Relaxed structures: Cmcm CsCuO(010) on Fd-3m Si(111)

4 cells of CsCuO(010) on 9 of Si(111), with [10-2] along [10-1]; the film is strained by +1.5% and −4.1% in the plane and +3.1% along its normal. The learned potential PET-MAD placed the film on the substrate, for up to three pairs of terminations. DFT then relaxed up to 6 Å on each side of the interface, with the rest of the substrate held and the rest of the film rigid, and the same atoms of each slab alone.

The interface (40 Cs, 40 Cu, 9 H, 40 O and 144 Si atoms), relaxed in r2SCAN+rVV10:
273
Lattice="11.5209 0 0 -5.7604 9.9774 0 0 0 67.2" pbc="T T F"
H 0.012 0.006 7.143
H 3.852 0.006 7.143
H 7.692 0.006 7.143
H -1.909 3.332 7.143
H 1.932 3.332 7.143
H 5.772 3.332 7.143
H -3.829 6.657 7.143
H 0.012 6.657 7.143
H 3.852 6.657 7.143
Si 0.009 0.004 8.637
Si 3.849 0.004 8.637
Si 7.689 0.004 8.637
Si -1.911 3.33 8.637
Si 1.929 3.33 8.637
Si 5.769 3.33 8.637
Si -3.832 6.656 8.637
Si 0.009 6.656 8.637
Si 3.849 6.656 8.637
Si 1.928 1.111 9.393
Si 5.768 1.111 9.393
Si 9.608 1.111 9.393
Si 0.008 4.437 9.393
Si 3.848 4.437 9.393
Si 7.688 4.437 9.393
Si -1.912 7.763 9.393
Si 1.928 7.763 9.393
Si 5.768 7.763 9.393
Si 1.929 1.112 11.742
Si 5.77 1.112 11.742
Si 9.61 1.112 11.742
Si 0.009 4.438 11.742
Si 3.85 4.438 11.742
Si 7.69 4.438 11.742
Si -1.911 7.764 11.742
Si 1.929 7.764 11.742
Si 5.77 7.764 11.742
Si 0.01 2.22 12.521
Si 3.85 2.22 12.521
Si 7.69 2.22 12.521
Si -1.91 5.546 12.521
Si 1.93 5.546 12.521
Si 5.77 5.546 12.521
Si -3.831 8.872 12.521
Si 0.01 8.872 12.521
Si 3.85 8.872 12.521
Si 0 2.217 14.868
Si 3.84 2.217 14.868
Si 7.681 2.217 14.868
Si -1.92 5.543 14.868
Si 1.92 5.543 14.868
Si 5.76 5.543 14.868
Si -3.84 8.869 14.868
Si 0 8.869 14.868
Si 3.84 8.869 14.868
Si 0 0 15.652
Si 3.84 0 15.652
Si 7.681 0 15.652
Si -1.92 3.326 15.652
Si 1.92 3.326 15.652
Si 5.76 3.326 15.652
Si -3.84 6.652 15.652
Si 0 6.652 15.652
Si 3.84 6.652 15.652
Si 0 0 18.004
Si 3.84 0 18.004
Si 7.681 0 18.004
Si -1.92 3.326 18.004
Si 1.92 3.326 18.004
Si 5.76 3.326 18.004
Si -3.84 6.652 18.004
Si 0 6.652 18.004
Si 3.84 6.652 18.004
Si 1.92 1.109 18.788
Si 5.76 1.109 18.788
Si 9.601 1.109 18.788
Si 0 4.434 18.788
Si 3.84 4.434 18.788
Si 7.681 4.434 18.788
Si -1.92 7.76 18.788
Si 1.92 7.76 18.788
Si 5.76 7.76 18.788
Si 1.92 1.109 21.139
Si 5.76 1.109 21.139
Si 9.601 1.109 21.139
Si 0 4.434 21.139
Si 3.84 4.434 21.139
Si 7.681 4.434 21.139
Si -1.92 7.76 21.139
Si 1.92 7.76 21.139
Si 5.76 7.76 21.139
Si 0 2.217 21.923
Si 3.84 2.217 21.923
Si 7.681 2.217 21.923
Si -1.92 5.543 21.923
Si 1.92 5.543 21.923
Si 5.76 5.543 21.923
Si -3.84 8.869 21.923
Si 0 8.869 21.923
Si 3.84 8.869 21.923
Si 0 2.217 24.275
Si 3.84 2.217 24.275
Si 7.681 2.217 24.275
Si -1.92 5.543 24.275
Si 1.92 5.543 24.275
Si 5.76 5.543 24.275
Si -3.84 8.869 24.275
Si 0 8.869 24.275
Si 3.84 8.869 24.275
Si 0 0 25.059
Si 3.84 0 25.059
Si 7.681 0 25.059
Si -1.92 3.326 25.059
Si 1.92 3.326 25.059
Si 5.76 3.326 25.059
Si -3.84 6.652 25.059
Si 0 6.652 25.059
Si 3.84 6.652 25.059
Si 3.817 0.009 27.418
Si 7.682 0.023 27.416
Si 1.914 3.303 27.42
Si 5.773 3.333 27.426
Si 9.578 3.313 27.423
Si -0.018 6.643 27.413
Si 3.861 6.643 27.415
Si 7.659 6.634 27.422
Si 5.748 9.969 27.421
Si 1.922 7.763 28.117
Si 1.9 1.099 28.233
Si 5.736 1.105 28.197
Si 9.604 1.096 28.242
Si -0.014 4.423 28.175
Si 3.826 4.418 28.193
Si -1.94 7.758 28.166
Si 5.751 7.771 28.244
Si 7.693 4.441 28.27
Si -2.047 7.816 30.542
Si 1.966 7.788 30.512
Si 1.819 1.053 30.604
Si 5.853 1.173 30.593
Si 9.621 1.256 30.636
Si -0.013 4.303 30.563
Si 3.956 4.479 30.586
Si 5.908 7.697 30.638
Si 7.553 4.356 30.681
Si -1.974 5.513 30.828
Si 3.96 8.931 30.833
Si 3.812 2.201 30.887
Si 1.925 5.525 30.879
Si -0.02 8.873 30.897
Si 0.031 2.212 31.639
Si 7.682 2.196 31.631
Si 5.75 5.552 31.638
Si -3.825 8.901 31.635
Cs 2.376 4.5 34.426
Cs -0.641 9.749 34.451
Cs 9.536 2.269 34.772
Cs 6.604 7.238 34.771
O 0.884 7.118 35.584
O 3.752 2.148 35.657
O 8.044 4.75 35.714
O 5.124 9.718 35.712
Cu 2.662 1.541 36.932
Cu 4.826 2.791 36.928
Cu -0.192 6.533 36.88
Cu 1.932 7.759 36.876
Cu 0.471 0.332 36.97
Cu 6.972 4.084 36.965
Cu -2.369 5.345 36.964
Cu 4.052 9.052 36.958
O -1.245 5.956 38.244
O 2.96 8.383 38.238
O 1.588 0.939 38.262
O 5.886 3.42 38.256
Cs 7.321 0.92 38.861
Cs 0.143 3.437 38.866
Cs 4.439 5.917 38.861
Cs -2.736 8.417 38.866
Cs 3.73 2.176 40.215
Cs 8.051 4.67 40.215
Cs 0.85 7.164 40.215
Cs 5.17 9.659 40.215
O 9.492 2.178 40.847
O 2.291 4.673 40.847
O 6.612 7.167 40.847
O -0.589 9.661 40.847
Cu 6.255 0.308 42.167
Cu 8.417 1.555 42.176
Cu -0.946 2.802 42.167
Cu 1.216 4.049 42.176
Cu 3.375 5.297 42.167
Cu 5.537 6.543 42.176
Cu -3.826 7.791 42.167
Cu -1.664 9.038 42.176
O 7.331 0.932 43.495
O 0.13 3.427 43.495
O 4.451 5.921 43.495
O -2.75 8.415 43.495
Cs 1.572 0.93 44.126
Cs 5.892 3.425 44.126
Cs -1.309 5.919 44.126
Cs 3.012 8.413 44.126
Cs 9.491 2.176 45.481
Cs 2.29 4.67 45.481
Cs 6.611 7.164 45.481
Cs -0.59 9.659 45.481
O 3.731 2.178 46.114
O 8.052 4.673 46.114
O 0.851 7.167 46.114
O 5.171 9.661 46.114
Cu 0.495 0.308 47.433
Cu 2.656 1.555 47.443
Cu 4.815 2.802 47.433
Cu 6.977 4.049 47.443
Cu -2.386 5.297 47.433
Cu -0.224 6.543 47.443
Cu 1.935 7.791 47.433
Cu 4.097 9.038 47.443
O 1.57 0.932 48.762
O 5.891 3.427 48.762
O -1.31 5.921 48.762
O 3.01 8.415 48.762
Cs 7.332 0.93 49.392
Cs 0.132 3.425 49.392
Cs 4.452 5.919 49.392
Cs -2.749 8.413 49.392
Cs 3.73 2.176 50.748
Cs 8.051 4.67 50.748
Cs 0.85 7.164 50.748
Cs 5.17 9.659 50.748
O 9.492 2.178 51.38
O 2.291 4.673 51.38
O 6.612 7.167 51.38
O -0.589 9.661 51.38
Cu 6.255 0.308 52.7
Cu 8.417 1.555 52.709
Cu -0.946 2.802 52.7
Cu 1.216 4.049 52.709
Cu 3.375 5.297 52.7
Cu 5.537 6.543 52.709
Cu -3.826 7.791 52.7
Cu -1.664 9.038 52.709
O 7.331 0.932 54.028
O 0.13 3.427 54.028
O 4.451 5.921 54.028
O -2.75 8.415 54.028
Cs 1.572 0.93 54.659
Cs 5.892 3.425 54.659
Cs -1.309 5.919 54.659
Cs 3.012 8.413 54.659
Cs 9.487 2.175 55.943
Cs 2.286 4.669 55.943
Cs 6.606 7.163 55.943
Cs -0.594 9.658 55.943
O 3.733 2.176 56.648
O 8.053 4.67 56.648
O 0.853 7.165 56.648
O 5.173 9.659 56.648
Cu 0.489 0.311 57.968
Cu 2.663 1.564 57.982
Cu 4.809 2.805 57.968
Cu 6.983 4.058 57.982
Cu -2.392 5.3 57.968
Cu -0.217 6.552 57.982
Cu 1.929 7.794 57.968
Cu 4.103 9.047 57.982
O 1.567 0.941 59.264
O 5.887 3.436 59.264
O -1.313 5.93 59.264
O 3.007 8.424 59.264
Cs 7.316 0.925 59.994
Cs 0.115 3.42 59.994
Cs 4.436 5.914 59.994
Cs -2.765 8.409 59.994

The strained slab of Cmcm CsCuO(010) alone (40 Cs, 40 Cu and 40 O atoms), relaxed in r2SCAN+rVV10:
120
Lattice="11.5209 0 0 -5.7604 9.9774 0 0 0 38.4" pbc="T T F"
Cs 2.407 4.01 6.826
Cs 6.037 7.561 6.788
Cs -0.538 8.966 6.834
Cs 8.981 2.576 6.87
O 10.614 0.325 7.467
O 4.161 1.56 7.46
O 7.724 5.371 7.455
O 1.278 6.543 7.452
Cu 0.4 0.604 8.674
Cu 2.888 1.222 8.695
Cu 5.056 2.548 8.67
Cu 6.807 4.423 8.688
Cu -2.483 5.623 8.659
Cu 0.008 6.205 8.691
Cu 2.165 7.526 8.671
Cu 3.924 9.377 8.707
O 1.635 0.914 9.967
O 5.937 3.471 9.961
O -1.246 5.897 9.96
O 3.025 8.449 9.977
Cs 7.294 0.919 10.71
Cs 0.121 3.382 10.703
Cs 4.42 5.909 10.706
Cs -2.766 8.368 10.707
Cs 3.725 2.163 11.992
Cs 8.046 4.658 11.992
Cs 0.845 7.152 11.992
Cs 5.166 9.646 11.992
O 9.487 2.166 12.624
O 2.286 4.66 12.624
O 6.607 7.155 12.624
O -0.594 9.649 12.624
Cu 6.25 0.296 13.944
Cu -0.95 2.79 13.944
Cu 3.37 5.284 13.944
Cu -3.831 7.779 13.944
Cu 8.412 1.542 13.953
Cu 1.211 4.037 13.953
Cu 5.532 6.531 13.953
Cu -1.669 9.026 13.953
O 7.326 0.92 15.272
O 0.125 3.414 15.272
O 4.446 5.909 15.272
O -2.755 8.403 15.272
Cs 1.567 0.918 15.903
Cs 5.887 3.412 15.903
Cs -1.313 5.907 15.903
Cs 3.007 8.401 15.903
Cs 9.486 2.163 17.258
Cs 2.285 4.658 17.258
Cs 6.606 7.152 17.258
Cs -0.595 9.646 17.258
O 3.726 2.166 17.89
O 8.047 4.66 17.89
O 0.846 7.155 17.89
O 5.167 9.649 17.89
Cu 0.49 0.296 19.21
Cu 2.652 1.542 19.219
Cu 4.81 2.79 19.21
Cu 6.972 4.037 19.219
Cu -2.391 5.284 19.21
Cu -0.229 6.531 19.219
Cu 1.93 7.779 19.21
Cu 4.092 9.026 19.219
O 1.565 0.92 20.538
O 5.886 3.414 20.538
O -1.315 5.909 20.538
O 3.006 8.403 20.538
Cs 7.327 0.918 21.169
Cs 0.127 3.412 21.169
Cs 4.447 5.907 21.169
Cs -2.754 8.401 21.169
Cs 3.725 2.163 22.524
Cs 8.046 4.658 22.524
Cs 0.845 7.152 22.524
Cs 5.166 9.646 22.524
O 9.487 2.166 23.156
O 2.286 4.66 23.156
O 6.607 7.155 23.156
O -0.594 9.649 23.156
Cu 6.25 0.296 24.476
Cu 8.412 1.542 24.485
Cu -0.95 2.79 24.476
Cu 1.211 4.037 24.485
Cu 3.37 5.284 24.476
Cu 5.532 6.531 24.485
Cu -3.831 7.779 24.476
Cu -1.669 9.026 24.485
O 7.326 0.92 25.804
O 0.125 3.414 25.804
O 4.446 5.909 25.804
O -2.755 8.403 25.804
Cs 1.567 0.918 26.435
Cs 5.887 3.412 26.435
Cs -1.313 5.907 26.435
Cs 3.007 8.401 26.435
Cs 9.482 2.162 27.72
Cs 2.281 4.657 27.72
Cs 6.602 7.151 27.72
Cs -0.599 9.646 27.72
O 3.728 2.164 28.425
O 8.048 4.658 28.425
O 0.848 7.152 28.425
O 5.168 9.647 28.425
Cu 0.484 0.299 29.745
Cu 4.804 2.793 29.745
Cu -2.397 5.287 29.745
Cu 1.924 7.782 29.745
Cu 2.658 1.551 29.759
Cu 6.978 4.046 29.759
Cu -0.222 6.54 29.759
Cu 4.098 9.034 29.759
O 1.562 0.929 31.04
O 5.882 3.423 31.04
O -1.318 5.918 31.04
O 3.002 8.412 31.04
Cs 7.311 0.913 31.77
Cs 0.111 3.408 31.77
Cs 4.431 5.902 31.77
Cs -2.77 8.396 31.77
